Relaxed structures: Im-3m Na(110) on P63/mcm Zr5Al3C(10-11)

13 cells of Na(110) on 2 of Zr5Al3C(10-11), with [1-12] along [11-2-3]; the film is strained by −2.0% and −4.0% in the plane and +2.2% along its normal. The learned potential PET-MAD placed the film on the substrate, for up to three pairs of terminations. DFT then relaxed up to 6 Å on each side of the interface, with the rest of the substrate held and the rest of the film rigid, and the same atoms of each slab alone.

The interface (Al36C12Na52Zr60), relaxed in r2SCAN+rVV10:
160
Lattice="-4.1485 9.1202 0 -12.4454 -9.1202 0 0 0 38.4" pbc="T T F"
Zr -9.16 -5.807 7.434
C -12.692 1.323 7.438
C -4.395 1.323 7.438
Zr -5.011 3.314 7.434
Zr -11.727 -0.628 7.58
Zr -3.43 -0.628 7.58
Zr -8.139 -2.254 8.005
Zr -3.991 6.866 8.005
Al -6.604 -4.73 8.185
Al -2.456 4.391 8.185
Al -9.119 0.38 8.479
Al -0.822 0.38 8.479
Zr -14.4 0.446 8.582
Zr -6.104 0.446 8.582
Zr -12.33 -5.837 8.677
Al -10.774 -3.459 8.652
Zr -8.182 3.283 8.677
Al -6.626 5.661 8.652
Zr -11.518 1.721 9.478
Zr -3.221 1.721 9.478
C -12.501 -0.4 9.59
C -4.204 -0.4 9.59
Zr -13.41 -2.559 9.673
Zr -5.113 -2.558 9.673
Al -10.021 -6.398 10.247
Zr -8.417 -4.024 10.214
Al -5.872 2.722 10.247
Zr -4.269 5.097 10.214
Al -15.855 -1.273 10.59
Zr -10.604 -1.301 10.624
Al -7.559 -1.273 10.59
Zr -2.307 -1.301 10.624
Al -14.134 -5.236 10.906
Al -9.986 3.885 10.906
Zr -12.508 -7.614 11.018
Zr -8.359 1.506 11.018
C -12.456 -2.172 11.738
C -4.159 -2.172 11.738
Zr -13.399 -0.045 11.671
Zr -5.102 -0.046 11.671
Zr -11.529 -4.303 11.816
Zr -7.38 4.818 11.816
Al -10.79 0.927 12.433
Al -2.493 0.927 12.433
Zr -8.297 -5.818 12.467
Zr -4.148 3.302 12.467
Zr -14.302 -3.067 12.835
Al -9.121 -3.067 12.835
Zr -6.005 -3.067 12.835
Al -4.973 6.054 12.835
Zr -8.297 -0.315 13.204
Zr -4.149 8.805 13.204
Al -10.783 -7.064 13.275
Al -6.635 2.056 13.275
Zr -11.517 -1.8 13.826
Zr -3.22 -1.8 13.826
C -12.445 -3.931 13.942
C -8.297 5.189 13.942
Zr -13.374 -6.063 14.058
Zr -9.225 3.057 14.058
Zr -12.472 1.499 14.633
Zr -4.176 1.502 14.625
Al -14.156 -0.889 14.698
Al -5.855 -0.892 14.703
Zr -10.586 -4.787 15.013
Zr -6.436 4.334 15.012
Al -7.5 -4.871 15.147
Al -3.348 4.255 15.126
Al -9.927 0.355 15.442
Al -1.638 0.361 15.449
Zr -4.292 6.995 15.447
Zr -8.431 -2.131 15.454
Zr -11.475 -7.79 16.14
Zr -13.358 -3.57 16.083
Zr -5.06 -3.572 16.086
Zr -7.321 1.32 16.131
C -12.447 -5.71 16.187
C -8.296 3.406 16.182
Zr -12.314 -0.203 16.888
Zr -4.023 -0.198 16.908
Al -10.779 -2.658 17.05
Al -6.644 6.477 17.047
Al -9.061 -6.461 17.117
Al -4.914 2.644 17.112
Zr -10.112 2.508 17.336
Zr -1.82 2.515 17.345
Al -14.881 -1.324 17.462
Al -6.566 -1.343 17.475
Zr -3.954 5.369 17.803
Zr -8.094 -3.741 17.862
Zr -11.495 -5.349 18.197
Zr -7.336 3.768 18.183
Zr -9.232 -0.408 18.283
Zr -0.942 -0.383 18.294
C -12.359 -7.52 18.433
C -8.208 1.58 18.402
Zr -14.559 0.974 19.14
Zr -6.271 0.957 19.13
Al -14.065 -4.415 19.161
Zr -12.669 -1.962 19.168
Zr -4.37 -1.992 19.222
Al -9.887 4.664 19.204
Al -11.618 0.774 19.437
Al -3.329 0.784 19.464
Zr -8.434 -5.667 19.704
Al -10.129 -3.139 19.739
Zr -4.328 3.473 19.693
Al -5.922 6.043 19.686
Na -9.144 1.958 20.726
Na -13.292 -7.009 20.834
Na -15.679 -1.921 20.764
Na -7.385 -1.94 20.852
Na -7.326 4.412 21.84
Na -10.45 -1.103 21.997
Na -2.265 -1.082 21.999
Na -13.084 -3.526 22.134
Na -13.242 0.692 22.237
Na -5.006 1.086 22.237
Na -10.364 -5.157 22.255
Na -6.546 -4.529 22.394
Na -4.066 4.733 22.71
Na -8.501 1.022 24.306
Na -5.148 -1.357 24.747
Na -15.011 -1.698 24.788
Na -11.385 -7.371 24.921
Na -8.384 -2.523 24.921
Na -2.123 0.435 25.135
Na -12.22 3.016 25.071
Na -2.092 3.828 25.177
Na -5.866 6.093 25.224
Na -11.479 -3.814 25.306
Na -11.723 -0.401 25.296
Na -5.458 2.518 25.291
Na -8.893 4.342 25.313
Na -12.946 -6.33 28.137
Na -9.755 -4.927 28.137
Na -6.564 -3.524 28.137
Na -13.265 -2.823 28.137
Na -3.373 -2.121 28.137
Na -10.074 -1.42 28.137
Na -6.883 -0.017 28.137
Na -13.584 0.685 28.137
Na -3.692 1.387 28.137
Na -10.393 2.088 28.137
Na -7.202 3.491 28.137
Na -4.011 4.894 28.137
Na -4.33 8.402 28.137
Na -11.193 -7.387 31.084
Na -11.512 -3.879 31.084
Na -8.321 -2.476 31.084
Na -15.022 -1.774 31.084
Na -5.13 -1.073 31.084
Na -11.831 -0.371 31.084
Na -1.939 0.33 31.084
Na -8.64 1.032 31.084
Na -5.449 2.435 31.084
Na -12.15 3.137 31.084
Na -2.258 3.838 31.084
Na -8.959 4.54 31.084
Na -5.768 5.943 31.084

The strained slab of Im-3m Na(110) alone (Na52), relaxed in r2SCAN+rVV10:
52
Lattice="-4.1485 9.1202 0 -12.4454 -9.1202 0 0 0 22.4" pbc="T T F"
Na -12.927 -6.326 6.76
Na -9.736 -4.923 6.76
Na -6.544 -3.52 6.76
Na -13.246 -2.818 6.76
Na -3.353 -2.116 6.76
Na -10.055 -1.415 6.76
Na -6.864 -0.012 6.76
Na -13.565 0.69 6.76
Na -3.672 1.391 6.76
Na -10.374 2.093 6.76
Na -7.183 3.496 6.76
Na -3.991 4.899 6.76
Na -4.311 8.407 6.76
Na -11.169 -7.373 9.711
Na -11.488 -3.866 9.711
Na -8.297 -2.462 9.711
Na -14.998 -1.761 9.711
Na -5.106 -1.059 9.711
Na -11.807 -0.358 9.711
Na -1.915 0.344 9.711
Na -8.616 1.045 9.711
Na -5.425 2.448 9.711
Na -12.126 3.15 9.711
Na -2.234 3.851 9.711
Na -8.935 4.553 9.711
Na -5.744 5.956 9.711
Na -12.925 -6.321 12.693
Na -9.734 -4.918 12.693
Na -6.543 -3.515 12.693
Na -13.244 -2.814 12.693
Na -3.352 -2.112 12.693
Na -10.053 -1.41 12.693
Na -6.862 -0.007 12.693
Na -13.563 0.694 12.693
Na -3.671 1.396 12.693
Na -10.372 2.097 12.693
Na -7.181 3.5 12.693
Na -3.99 4.904 12.693
Na -4.309 8.411 12.693
Na -11.172 -7.378 15.64
Na -11.491 -3.87 15.64
Na -8.3 -2.467 15.64
Na -15.002 -1.765 15.64
Na -5.109 -1.064 15.64
Na -11.81 -0.362 15.64
Na -1.918 0.339 15.64
Na -8.619 1.041 15.64
Na -5.428 2.444 15.64
Na -12.13 3.146 15.64
Na -2.237 3.847 15.64
Na -8.938 4.549 15.64
Na -5.747 5.952 15.64

The interface (Al36C12Na52Zr60), relaxed in r2SCAN+rVV10:
160
Lattice="-4.1485 9.1202 0 -12.4454 -9.1202 0 0 0 38.4" pbc="T T F"
Al -9.001 0.31 7.488
Al -0.704 0.31 7.488
Zr -12.544 -5.947 7.57
Zr -14.334 0.424 7.552
Zr -6.037 0.424 7.552
Zr -8.395 3.174 7.57
Al -10.805 -3.731 7.835
Al -6.657 5.389 7.835
C -12.49 -0.3 8.338
C -4.193 -0.3 8.338
Zr -11.431 1.636 8.489
Zr -3.134 1.635 8.489
Zr -13.29 -2.479 8.595
Zr -4.993 -2.479 8.595
Al -9.974 -6.218 8.905
Zr -8.183 -3.939 8.88
Al -5.825 2.902 8.905
Zr -4.035 5.181 8.88
Al -15.806 -1.223 9.393
Al -7.509 -1.223 9.393
Zr -10.613 -1.297 9.488
Zr -2.316 -1.297 9.488
Al -14.133 -5.224 9.789
Al -9.985 3.896 9.789
Zr -12.4 -7.569 9.89
Zr -8.252 1.551 9.89
C -12.463 -2.128 10.596
C -4.166 -2.128 10.596
Zr -13.4 0.007 10.575
Zr -5.103 0.007 10.575
Zr -11.533 -4.305 10.72
Zr -7.385 4.816 10.72
Zr -8.302 -5.783 11.251
Al -10.762 0.95 11.293
Al -2.465 0.95 11.293
Zr -4.153 3.337 11.251
Al -9.086 -3.027 11.549
Al -4.938 6.093 11.549
Zr -14.321 -3.051 11.677
Zr -6.024 -3.051 11.677
Zr -8.284 -0.3 12.067
Zr -4.135 8.82 12.067
Al -10.762 -7.04 12.155
Al -6.613 2.08 12.155
Zr -11.517 -1.8 12.672
Zr -3.22 -1.8 12.672
C -12.445 -3.931 12.788
C -8.297 5.189 12.788
Zr -13.374 -6.063 12.904
Zr -9.225 3.057 12.904
Al -14.107 -0.798 13.455
Al -5.811 -0.798 13.455
Zr -12.445 1.572 13.525
Zr -4.148 1.572 13.525
Zr -10.589 -4.796 13.894
Al -7.473 -4.796 13.894
Zr -6.44 4.324 13.894
Al -3.324 4.324 13.894
Zr -8.297 -2.044 14.263
Al -9.959 0.326 14.334
Al -1.662 0.326 14.334
Zr -4.149 7.076 14.263
Zr -13.382 -3.544 14.858
Zr -5.082 -3.548 14.862
C -12.432 -5.678 14.982
C -8.282 3.442 14.992
Zr -11.474 -7.811 15.078
Zr -7.329 1.309 15.087
Al -10.788 -2.579 15.694
Zr -4.138 -0.245 15.749
Al -6.639 6.538 15.709
Zr -12.436 -0.242 15.766
Zr -10.145 2.569 16.088
Zr -1.846 2.574 16.063
Al -9.034 -6.588 16.223
Al -4.881 2.528 16.248
Zr -8.342 -3.843 16.508
Al -14.915 -1.481 16.517
Al -6.615 -1.473 16.508
Zr -4.195 5.276 16.495
Zr -11.508 -5.266 17.042
C -12.407 -7.453 17.146
Zr -7.358 3.842 17.061
C -8.267 1.662 17.166
Zr -9.214 -0.474 17.307
Zr -0.919 -0.459 17.294
Al -14.142 -4.266 17.773
Al -5.814 -4.252 17.789
Zr -12.421 -1.961 18.05
Zr -4.127 -1.915 18.056
Zr -14.698 0.836 18.202
Zr -6.41 0.842 18.207
Al -11.623 0.913 18.242
Al -3.339 0.975 18.2
Al -5.842 5.816 18.823
Zr -8.064 -5.569 18.885
Al -9.971 -3.336 18.873
Zr -3.946 3.597 18.958
Zr -13.27 -7.076 19.125
Zr -9.131 2.015 19.163
Zr -15.574 -2.117 19.286
Zr -7.233 -2.099 19.26
C -16.367 -0.091 19.386
C -8.094 -0.106 19.389
Al -10.697 -5.882 19.84
Al -6.595 3.209 19.936
Zr -12.611 -3.846 20.019
Zr -8.424 5.303 20.056
Na -10.268 -0.978 20.734
Na -1.902 -0.843 20.7
Na -4.38 1.292 21.268
Na -12.361 1.498 21.514
Na -11.568 -8.387 21.726
Na -7.492 0.314 21.797
Na -7.625 -4.064 22.014
Na -5.117 5.148 22.001
Na -1.886 3.444 22.224
Na -13.81 -1.973 22.421
Na -4.952 -1.827 22.539
Na -8.891 3.288 22.502
Na -10.809 -4.702 22.612
Na -9.482 -2.116 24.709
Na -3.037 0.613 24.724
Na -6.385 2.65 24.772
Na -3.884 7.689 24.877
Na -6.955 6.112 25.007
Na -12.286 -7.052 25.105
Na -13.058 0.005 25.096
Na -9.815 1.295 25.06
Na -8.997 -5.728 25.215
Na -3.38 4.223 25.243
Na -5.993 -4.181 25.259
Na -12.648 -3.55 25.26
Na -6.395 -0.67 25.301
Na -10.91 -4.61 28.122
Na -7.719 -3.206 28.122
Na -14.421 -2.505 28.122
Na -4.528 -1.803 28.122
Na -11.229 -1.102 28.122
Na -1.337 -0.4 28.122
Na -8.038 0.301 28.122
Na -14.74 1.003 28.122
Na -4.847 1.704 28.122
Na -11.549 2.406 28.122
Na -1.656 3.107 28.122
Na -8.357 3.809 28.122
Na -5.166 5.212 28.122
Na -12.349 -7.069 31.07
Na -9.157 -5.666 31.07
Na -5.966 -4.263 31.07
Na -12.668 -3.561 31.07
Na -9.476 -2.158 31.07
Na -6.285 -0.755 31.07
Na -12.987 -0.053 31.07
Na -3.094 0.648 31.07
Na -9.796 1.35 31.07
Na -6.604 2.753 31.07
Na -3.413 4.156 31.07
Na -6.924 6.261 31.07
Na -3.733 7.664 31.07

The interface (Al36C12Na52Zr60), relaxed in r2SCAN+rVV10:
160
Lattice="-4.1485 9.1202 0 -12.4454 -9.1202 0 0 0 38.4" pbc="T T F"
Zr -8.191 -2.328 7.52
Zr -4.042 6.792 7.52
Al -6.574 -4.805 7.654
Al -2.426 4.315 7.654
Al -9.003 0.319 8.015
Al -0.706 0.319 8.015
Zr -12.391 -5.992 8.066
Zr -14.375 0.328 8.058
Zr -6.078 0.327 8.058
Zr -8.243 3.128 8.066
Al -10.788 -3.694 8.382
Al -6.639 5.426 8.382
C -12.506 -0.312 8.895
C -4.21 -0.312 8.895
Zr -11.461 1.652 8.984
Zr -3.165 1.652 8.984
Zr -13.37 -2.519 9.092
Zr -5.073 -2.519 9.092
Al -10.005 -6.363 9.609
Al -5.857 2.757 9.609
Zr -8.322 -3.981 9.673
Zr -4.173 5.139 9.673
Zr -10.618 -1.303 10.011
Zr -2.321 -1.303 10.011
Al -15.822 -1.234 10.014
Al -7.525 -1.234 10.014
Al -14.085 -5.241 10.32
Al -9.937 3.879 10.32
Zr -12.484 -7.605 10.468
Zr -8.336 1.515 10.468
Zr -13.402 -0.025 11.129
Zr -5.106 -0.025 11.129
C -12.471 -2.141 11.155
C -4.174 -2.141 11.155
Zr -11.525 -4.301 11.272
Zr -7.377 4.819 11.272
Zr -8.257 -5.814 11.841
Zr -4.109 3.306 11.841
Al -10.784 0.91 11.862
Al -2.487 0.91 11.862
Zr -14.308 -3.062 12.266
Al -9.12 -3.058 12.267
Zr -6.011 -3.062 12.266
Al -4.972 6.063 12.267
Zr -8.297 -0.315 12.632
Zr -4.149 8.805 12.632
Al -10.783 -7.064 12.703
Al -6.635 2.056 12.703
Zr -11.517 -1.8 13.254
Zr -3.22 -1.8 13.254
C -12.445 -3.931 13.37
C -8.297 5.189 13.37
Zr -13.374 -6.063 13.486
Zr -9.225 3.057 13.486
Al -14.107 -0.798 14.037
Al -5.811 -0.798 14.037
Zr -12.445 1.572 14.107
Zr -4.148 1.572 14.107
Zr -10.589 -4.796 14.476
Al -7.473 -4.796 14.476
Zr -6.44 4.324 14.476
Al -3.324 4.324 14.476
Zr -8.383 -2.051 14.862
Al -9.958 0.359 14.89
Al -1.655 0.363 14.884
Zr -4.245 7.067 14.867
Zr -13.368 -3.552 15.492
Zr -5.069 -3.55 15.492
Zr -11.495 -7.817 15.632
C -12.442 -5.685 15.585
Zr -7.346 1.309 15.64
C -8.292 3.438 15.588
Zr -12.384 -0.264 16.333
Zr -4.068 -0.265 16.32
Al -10.782 -2.662 16.422
Al -6.636 6.461 16.44
Al -9.076 -6.581 16.684
Al -4.913 2.531 16.731
Zr -10.15 2.569 16.671
Zr -1.846 2.569 16.669
Al -14.911 -1.393 17.012
Al -6.602 -1.369 17
Zr -8.118 -3.863 17.102
Zr -3.998 5.269 17.124
Zr -11.486 -5.319 17.617
Zr -7.343 3.799 17.624
C -12.387 -7.46 17.747
Zr -9.253 -0.466 17.8
Zr -0.959 -0.459 17.825
C -8.257 1.661 17.755
Zr -12.642 -2.071 18.646
Al -14.151 -4.482 18.735
Zr -4.343 -2.028 18.658
Al -9.975 4.651 18.733
Zr -14.664 0.814 18.752
Zr -6.394 0.829 18.78
Al -11.652 0.791 18.871
Al -3.357 0.867 18.85
Al -9.998 -3.126 19.07
Al -5.868 6.02 19.145
Zr -8.455 -5.668 19.295
Zr -4.341 3.509 19.369
Zr -13.229 -7.208 19.712
Zr -9.155 1.878 19.711
Zr -7.405 -2.09 19.771
Zr -3.278 7.012 19.835
C -16.357 -0.061 19.962
C -8.098 -0.073 19.954
Na -10.127 -1.037 21.237
Na -7.599 4.273 21.166
Na -1.833 -0.782 21.314
Na -11.071 -4.889 21.415
Na -4.327 1.444 21.933
Na -12.065 1.51 22.027
Na -13.122 -2.062 22.109
Na -15.283 0.577 22.115
Na -2.01 4.033 22.086
Na -4.835 -2.109 22.182
Na -7.619 -4.227 22.327
Na -7.392 0.355 22.265
Na -4.982 5.322 22.444
Na -9.685 -2.435 24.696
Na -12.724 -7.288 24.805
Na -9.449 -5.992 24.946
Na -9.862 1.009 24.878
Na -6.677 2.529 24.863
Na -3.73 7.405 24.875
Na -3.265 0.23 24.984
Na -12.774 -3.856 25.136
Na -10.071 4.381 25.075
Na -7.016 6.003 25.15
Na -6.463 -1.196 25.189
Na -13.033 -0.305 25.156
Na -3.533 3.776 25.225
Na -11.03 -4.94 28.057
Na -7.839 -3.537 28.057
Na -14.54 -2.835 28.057
Na -4.648 -2.134 28.057
Na -11.349 -1.432 28.057
Na -1.457 -0.731 28.057
Na -8.158 -0.029 28.057
Na -14.859 0.672 28.057
Na -4.967 1.374 28.057
Na -11.668 2.075 28.057
Na -1.776 2.777 28.057
Na -8.477 3.478 28.057
Na -5.286 4.882 28.057
Na -12.468 -7.399 31.004
Na -9.277 -5.996 31.004
Na -12.787 -3.892 31.004
Na -9.596 -2.489 31.004
Na -6.405 -1.086 31.004
Na -13.107 -0.384 31.004
Na -3.214 0.318 31.004
Na -9.915 1.019 31.004
Na -6.724 2.422 31.004
Na -3.533 3.825 31.004
Na -10.235 4.527 31.004
Na -7.043 5.93 31.004
Na -3.852 7.333 31.004
